Relaxed crystal structures

AuBr2 (P-1), relaxed in r2SCAN+rVV10:
{"group": "P-1", "cell": {"a": 7.201, "b": 6.915, "c": 7.234, "alpha": 92.25, "beta": 70.55, "gamma": 92.49}, "sites": [["Au", "2i", 0.1152, 0.2426, 0.058], ["Au", "2i", 0.2314, 0.5034, 0.4814], ["Br", "2i", 0.0741, 0.7249, 0.1642], ["Br", "2i", 0.2003, 0.815, 0.6571], ["Br", "2i", 0.3082, 0.2032, 0.2818], ["Br", "2i", 0.4249, 0.3106, 0.7887]]}

CuCl2 (P-1), relaxed in r2SCAN+rVV10:
{"group": "P-1", "cell": {"a": 6.962, "b": 6.194, "c": 6.058, "alpha": 100.49, "beta": 73.66, "gamma": 87.68}, "sites": [["Cu", "2i", 0.1249, 0.2548, -0.0223], ["Cu", "2i", 0.2452, 0.499, 0.4765], ["Cl", "2i", 0.0825, 0.6652, 0.2521], ["Cl", "2i", 0.1586, 0.8196, 0.7581], ["Cl", "2i", 0.3249, 0.1873, 0.2002], ["Cl", "2i", 0.3975, 0.329, 0.7007]]}

AgBr2 (P-1), relaxed in r2SCAN+rVV10:
{"group": "P-1", "cell": {"a": 7.624, "b": 6.736, "c": 6.894, "alpha": 101.74, "beta": 70.02, "gamma": 93.44}, "sites": [["Ag", "2i", 0.1398, 0.2494, -0.0044], ["Ag", "2i", 0.2555, 0.4903, 0.4908], ["Br", "2i", 0.0307, 0.6703, 0.2545], ["Br", "2i", 0.1928, 0.8353, 0.7406], ["Br", "2i", 0.3213, 0.1579, 0.2199], ["Br", "2i", 0.4619, 0.3419, 0.7429]]}

AgCl2 (P-1), relaxed in r2SCAN+rVV10:
{"group": "P-1", "cell": {"a": 7.259, "b": 6.432, "c": 6.628, "alpha": 102.15, "beta": 69.68, "gamma": 93.13}, "sites": [["Ag", "2i", 0.1502, 0.2465, -0.0141], ["Ag", "2i", 0.2561, 0.4941, 0.4875], ["Cl", "2i", 0.0189, 0.6718, 0.2596], ["Cl", "2i", 0.1849, 0.8275, 0.7482], ["Cl", "2i", 0.3241, 0.1671, 0.2173], ["Cl", "2i", 0.4672, 0.3416, 0.741]]}

AuI2 (P-1), relaxed in r2SCAN+rVV10:
{"group": "P-1", "cell": {"a": 7.996, "b": 7.378, "c": 7.43, "alpha": 97.61, "beta": 70.44, "gamma": 94.05}, "sites": [["Au", "2i", 0.1366, 0.2498, 0.0263], ["Au", "2i", 0.2465, 0.4833, 0.4931], ["I", "2i", 0.0334, 0.7019, 0.2155], ["I", "2i", 0.1918, 0.8128, 0.686], ["I", "2i", 0.3163, 0.1756, 0.2501], ["I", "2i", 0.4569, 0.3375, 0.763]]}
